Relaxed structures: P-4m2 Si3Ge(210) [diamond structure (310)] on Fm-3m SrS(100)

3 cells of Si3Ge(210) on 8 of SrS(100), with [1-20] along [011]; the film is strained by +3.4% and −1.5% in the plane and −0.8% along its normal. The learned potential PET-MAD placed the film on the substrate, for up to three pairs of terminations. DFT then relaxed up to 6 Å on each side of the interface, with the rest of the substrate held and the rest of the film rigid, and the same atoms of each slab alone.

The interface (Ge39H18S48Si117Sr48), relaxed in r2SCAN+rVV10:
270
Lattice="8.5205 0 0 0 17.041 0 0 0 53.76" pbc="T T F"
S 0.004 0.003 6.576
S 4.264 0.003 6.576
Sr 2.134 2.133 6.622
Sr 6.394 2.133 6.622
S 0.004 4.264 6.576
S 4.264 4.264 6.576
Sr 2.134 6.393 6.622
Sr 6.394 6.393 6.622
S 0.004 8.524 6.576
S 4.264 8.524 6.576
Sr 2.134 10.653 6.622
Sr 6.394 10.653 6.622
S 0.004 12.784 6.576
S 4.264 12.784 6.576
Sr 2.134 14.913 6.622
Sr 6.394 14.913 6.622
Sr 0.005 0.004 9.564
Sr 4.265 0.004 9.564
S 2.133 2.134 9.58
S 6.393 2.134 9.58
Sr 0.005 4.264 9.564
Sr 4.265 4.264 9.564
S 2.133 6.395 9.58
S 6.393 6.395 9.58
Sr 0.005 8.524 9.564
Sr 4.265 8.524 9.564
S 2.133 10.655 9.58
S 6.393 10.655 9.58
Sr 0.005 12.785 9.564
Sr 4.265 12.785 9.564
S 2.133 14.915 9.58
S 6.393 14.915 9.58
S 0 0 12.586
S 4.26 0 12.586
Sr 2.13 2.13 12.586
Sr 6.39 2.13 12.586
S 0 4.26 12.586
S 4.26 4.26 12.586
Sr 2.13 6.39 12.586
Sr 6.39 6.39 12.586
S 0 8.521 12.586
S 4.26 8.521 12.586
Sr 2.13 10.651 12.586
Sr 6.39 10.651 12.586
S 0 12.781 12.586
S 4.26 12.781 12.586
Sr 2.13 14.911 12.586
Sr 6.39 14.911 12.586
Sr 0 0 15.599
Sr 4.26 0 15.599
S 2.13 2.13 15.599
S 6.39 2.13 15.599
Sr 0 4.26 15.599
Sr 4.26 4.26 15.599
S 2.13 6.39 15.599
S 6.39 6.39 15.599
Sr 0 8.521 15.599
Sr 4.26 8.521 15.599
S 2.13 10.651 15.599
S 6.39 10.651 15.599
Sr 0 12.781 15.599
Sr 4.26 12.781 15.599
S 2.13 14.911 15.599
S 6.39 14.911 15.599
S 4.294 0.013 18.62
S 8.481 0.011 18.609
Sr 2.119 2.162 18.576
Sr 6.389 2.183 18.607
S 4.257 4.276 18.554
S 8.507 4.272 18.589
Sr 2.12 6.426 18.59
Sr 6.387 6.422 18.606
S 4.264 8.54 18.624
S 8.512 8.543 18.601
Sr 2.139 10.648 18.594
Sr 6.389 10.628 18.615
S 8.48 12.794 18.633
Sr 2.141 14.902 18.615
Sr 6.389 14.918 18.614
S 4.31 12.788 18.697
S 2.122 2.224 21.483
Sr 4.18 4.365 21.499
S 6.378 6.45 21.517
S 2.119 10.592 21.457
S 2.151 14.907 21.539
Sr 0.143 0.07 21.58
Sr 4.131 0.103 21.604
Sr 0.053 4.38 21.607
S 2.11 6.433 21.569
Sr 0.047 8.465 21.641
Sr 4.2 8.471 21.725
Sr 0.146 12.756 21.654
S 6.309 2.263 21.811
S 6.429 10.518 21.784
Sr 4.131 12.725 21.782
S 6.418 14.922 21.938
Si 6.67 3.427 23.812
Si 6.481 10.175 24.071
Si 6.471 15.36 24.182
Ge 4.713 4.784 24.545
Ge 4.099 10.76 24.463
Si 8.163 0.055 24.567
Si 8.265 11.721 24.561
Ge 4.318 16.429 24.571
Si 0.812 7.227 25.002
Si 7.086 8.051 25.247
Si 6.933 1.86 25.483
Si 2.504 9.032 25.496
Si 6.871 13.393 25.505
Si 3.026 3.811 25.788
Si 2.906 15.12 25.86
Si 5.37 6.5 26.111
Ge 1.018 5.048 26.161
Ge 0.884 10.615 26.346
Si 5.092 12.031 26.312
Si 5.133 0.692 26.417
Ge 0.859 16.185 26.378
Si 7.792 3.468 27.058
Si 3.404 2.03 27.233
Si 3.571 7.75 27.158
Si 7.744 9.19 27.245
Si 3.452 13.372 27.26
Si 7.723 14.727 27.27
Ge 6.098 4.979 27.921
Si 1.823 6.399 28.05
Ge 6.012 10.638 28.038
Si 1.674 0.675 28.066
Si 1.719 12.036 28.07
Ge 6.04 16.264 28.061
Si 0.025 2.13 28.902
Si 4.35 3.528 28.866
Si 0.06 7.751 28.927
Si 4.343 9.168 28.905
Si 4.324 14.856 28.926
Si 0.045 13.404 28.984
Si 6.846 0.696 29.776
Ge 2.612 4.926 29.765
Si 6.846 6.377 29.776
Ge 2.612 10.607 29.765
Si 6.846 12.057 29.776
Ge 2.612 16.287 29.765
Si 5.152 2.086 30.646
Si 0.919 3.471 30.636
Si 5.152 7.766 30.646
Si 0.919 9.152 30.636
Si 5.152 13.447 30.646
Si 0.919 14.832 30.636
Si 3.438 0.696 31.492
Ge 7.724 4.926 31.481
Si 3.438 6.377 31.492
Ge 7.724 10.607 31.481
Si 3.438 12.057 31.492
Ge 7.724 16.287 31.481
Si 1.744 2.086 32.362
Si 6.031 3.471 32.352
Si 1.744 7.766 32.362
Si 6.031 9.152 32.352
Si 1.744 13.447 32.362
Si 6.031 14.832 32.352
Si 0.029 0.696 33.209
Ge 4.316 4.926 33.197
Si 0.029 6.377 33.209
Ge 4.316 10.607 33.197
Si 0.029 12.057 33.209
Ge 4.316 16.287 33.197
Si 6.856 2.086 34.079
Si 2.623 3.471 34.068
Si 6.856 7.766 34.079
Si 2.623 9.152 34.068
Si 6.856 13.447 34.079
Si 2.623 14.832 34.068
Si 5.142 0.696 34.925
Ge 0.908 4.926 34.914
Si 5.142 6.377 34.925
Ge 0.908 10.607 34.914
Si 5.142 12.057 34.925
Ge 0.908 16.287 34.914
Si 3.448 2.086 35.795
Si 7.735 3.471 35.785
Si 3.448 7.766 35.795
Si 7.735 9.152 35.785
Si 3.448 13.447 35.795
Si 7.735 14.832 35.785
Si 1.734 0.696 36.641
Ge 6.02 4.926 36.63
Si 1.734 6.377 36.641
Ge 6.02 10.607 36.63
Si 1.734 12.057 36.641
Ge 6.02 16.287 36.63
Si 0.04 2.086 37.511
Si 4.327 3.471 37.501
Si 0.04 7.766 37.511
Si 4.327 9.152 37.501
Si 0.04 13.447 37.511
Si 4.327 14.832 37.501
Ge 2.612 4.926 38.346
Ge 2.612 10.607 38.346
Ge 2.612 16.287 38.346
Si 6.846 0.696 38.357
Si 6.846 6.377 38.357
Si 6.846 12.057 38.357
Si 5.152 2.086 39.228
Si 0.919 3.471 39.217
Si 5.152 7.766 39.228
Si 0.919 9.152 39.217
Si 5.152 13.447 39.228
Si 0.919 14.832 39.217
Si 3.438 0.696 40.074
Ge 7.724 4.926 40.062
Si 3.438 6.377 40.074
Ge 7.724 10.607 40.062
Si 3.438 12.057 40.074
Ge 7.724 16.287 40.062
Si 1.746 2.093 40.939
Si 6.012 3.479 40.928
Si 1.746 7.773 40.939
Si 6.012 9.16 40.928
Si 1.746 13.454 40.939
Si 6.012 14.84 40.928
Si 0.038 0.705 41.786
Ge 4.304 4.92 41.79
Si 0.038 6.386 41.786
Ge 4.304 10.601 41.79
Si 0.038 12.066 41.786
Ge 4.304 16.281 41.79
Si 6.853 2.094 42.643
Si 6.853 7.774 42.643
Si 6.853 13.455 42.643
Si 2.579 3.492 42.653
Si 2.579 9.172 42.653
Si 2.579 14.853 42.653
Si 5.16 0.7 43.488
Ge 0.849 4.932 43.512
Si 5.16 6.38 43.488
Ge 0.849 10.613 43.512
Si 5.16 12.061 43.488
Ge 0.849 16.293 43.512
Si 3.397 2.014 44.292
Si 3.397 7.695 44.292
Si 3.397 13.375 44.292
Si 7.665 3.491 44.365
Si 7.665 9.172 44.365
Si 7.665 14.852 44.365
Si 1.695 0.704 45.208
Ge 6.067 5.032 45.232
Si 1.695 6.385 45.208
Ge 6.067 10.713 45.232
Si 1.695 12.065 45.208
Ge 6.067 16.393 45.232
H 3.906 2.808 45.444
H 3.906 8.488 45.444
H 3.906 14.168 45.444
H 4.952 4.378 46.033
H 4.952 10.058 46.033
H 4.952 15.739 46.033
Si 0.263 2.348 46.086
Si 0.263 8.028 46.086
Si 0.263 13.708 46.086
H 6.808 0.234 46.226
H 6.808 5.915 46.226
H 6.808 11.595 46.226
H 2.279 5.574 46.319
H 2.279 11.255 46.319
H 2.279 16.935 46.319
H 1.16 3.341 46.743
H 1.16 9.021 46.743
H 1.16 14.702 46.743
H 7.861 1.851 47.139
H 7.861 7.531 47.139
H 7.861 13.211 47.139

The strained slab of P-4m2 Si3Ge(210) [diamond structure (310)] alone (Ge39H18Si117), relaxed in r2SCAN+rVV10:
174
Lattice="8.5205 0 0 0 17.041 0 0 0 36" pbc="T T F"
Si 6.549 9.709 6.294
Ge 4.283 5.233 6.545
Ge 4.244 16.665 6.568
Si 8.176 0.224 6.787
Si 6.455 4.254 6.911
Si 8.101 5.853 6.902
Si 6.433 15.742 6.925
Ge 4.561 10.354 7.34
Si 7.82 11.387 7.297
Si 2.6 9.002 7.53
Si 6.992 2.098 7.75
Si 6.954 7.794 7.714
Si 6.939 13.555 7.77
Si 3.036 3.948 8.093
Si 3.007 15.332 8.093
Si 5.17 0.812 8.59
Ge 0.955 4.975 8.645
Si 5.127 6.489 8.568
Ge 1.073 10.563 8.632
Si 5.159 12.247 8.648
Ge 0.927 16.352 8.621
Si 3.481 2.152 9.533
Si 7.806 3.482 9.537
Si 3.445 7.879 9.474
Si 7.797 9.143 9.505
Si 3.448 13.551 9.55
Si 7.832 14.843 9.566
Ge 6.071 5.032 10.291
Ge 6.058 10.651 10.331
Ge 6.08 16.383 10.303
Si 1.742 0.781 10.376
Si 1.771 6.462 10.373
Si 1.743 12.111 10.358
Si 4.372 3.585 11.23
Si 4.328 9.215 11.216
Si 4.373 14.955 11.239
Si 0.052 2.133 11.295
Si 0.064 7.813 11.278
Si 0.072 13.472 11.293
Si 6.86 0.761 12.096
Ge 2.626 4.99 12.085
Si 6.86 6.441 12.096
Ge 2.626 10.671 12.085
Si 6.86 12.121 12.096
Ge 2.626 16.351 12.085
Si 5.166 2.15 12.967
Si 0.933 3.535 12.956
Si 5.166 7.83 12.967
Si 0.933 9.216 12.956
Si 5.166 13.511 12.967
Si 0.933 14.896 12.956
Si 3.452 0.761 13.813
Ge 7.738 4.99 13.802
Si 3.452 6.441 13.813
Ge 7.738 10.671 13.802
Si 3.452 12.121 13.813
Ge 7.738 16.351 13.802
Si 1.758 2.15 14.683
Si 6.045 3.535 14.672
Si 1.758 7.83 14.683
Si 6.045 9.216 14.672
Si 1.758 13.511 14.683
Si 6.045 14.896 14.672
Si 0.043 0.761 15.529
Ge 4.33 4.99 15.518
Si 0.043 6.441 15.529
Ge 4.33 10.671 15.518
Si 0.043 12.121 15.529
Ge 4.33 16.351 15.518
Si 6.87 2.15 16.399
Si 2.637 3.535 16.389
Si 6.87 7.83 16.399
Si 2.637 9.216 16.389
Si 6.87 13.511 16.399
Si 2.637 14.896 16.389
Si 5.156 0.761 17.245
Ge 0.922 4.99 17.234
Si 5.156 6.441 17.245
Ge 0.922 10.671 17.234
Si 5.156 12.121 17.245
Ge 0.922 16.351 17.234
Si 3.462 2.15 18.116
Si 7.749 3.535 18.105
Si 3.462 7.83 18.116
Si 7.749 9.216 18.105
Si 3.462 13.511 18.116
Si 7.749 14.896 18.105
Si 1.748 0.761 18.962
Ge 6.034 4.99 18.95
Si 1.748 6.441 18.962
Ge 6.034 10.671 18.95
Si 1.748 12.121 18.962
Ge 6.034 16.351 18.95
Si 0.054 2.15 19.832
Si 4.341 3.535 19.821
Si 0.054 7.83 19.832
Si 4.341 9.216 19.821
Si 0.054 13.511 19.832
Si 4.341 14.896 19.821
Si 6.86 0.761 20.678
Ge 2.626 4.99 20.667
Si 6.86 6.441 20.678
Ge 2.626 10.671 20.667
Si 6.86 12.121 20.678
Ge 2.626 16.351 20.667
Si 5.166 2.15 21.548
Si 0.933 3.535 21.538
Si 5.166 7.83 21.548
Si 0.933 9.216 21.538
Si 5.166 13.511 21.548
Si 0.933 14.896 21.538
Si 3.452 0.761 22.394
Ge 7.738 4.99 22.383
Si 3.452 6.441 22.394
Ge 7.738 10.671 22.383
Si 3.452 12.121 22.394
Ge 7.738 16.351 22.383
Si 6.026 3.543 23.248
Si 6.026 9.224 23.248
Si 6.026 14.904 23.248
Si 1.76 2.157 23.259
Si 1.76 7.838 23.259
Si 1.76 13.518 23.259
Si 0.052 0.769 24.107
Ge 4.318 4.984 24.11
Si 0.052 6.45 24.107
Ge 4.318 10.665 24.11
Si 0.052 12.13 24.107
Ge 4.318 16.345 24.11
Si 6.867 2.158 24.963
Si 2.592 3.556 24.973
Si 6.867 7.838 24.963
Si 2.592 9.237 24.973
Si 6.867 13.519 24.963
Si 2.592 14.917 24.973
Si 5.174 0.764 25.808
Ge 0.863 4.996 25.833
Si 5.174 6.445 25.808
Ge 0.863 10.677 25.833
Si 5.174 12.125 25.808
Ge 0.863 16.357 25.833
Si 3.411 2.078 26.612
Si 3.411 7.759 26.612
Si 3.411 13.439 26.612
Si 7.679 3.556 26.685
Si 7.679 9.236 26.685
Si 7.679 14.916 26.685
Si 1.709 0.768 27.528
Si 1.709 6.449 27.528
Si 1.709 12.129 27.528
Ge 6.08 5.096 27.552
Ge 6.08 10.777 27.552
Ge 6.08 16.457 27.552
H 3.92 2.872 27.765
H 3.92 8.552 27.765
H 3.92 14.233 27.765
Si 0.277 2.412 28.406
H 4.965 4.442 28.353
Si 0.277 8.092 28.406
H 4.965 10.122 28.353
Si 0.277 13.772 28.406
H 4.965 15.803 28.353
H 6.822 0.298 28.547
H 6.822 5.979 28.547
H 6.822 11.659 28.547
H 2.292 5.638 28.64
H 2.292 11.319 28.64
H 2.292 16.999 28.64
H 1.174 3.405 29.064
H 1.174 9.085 29.064
H 1.174 14.766 29.064
H 7.875 1.915 29.459
H 7.875 7.595 29.459
H 7.875 13.276 29.459
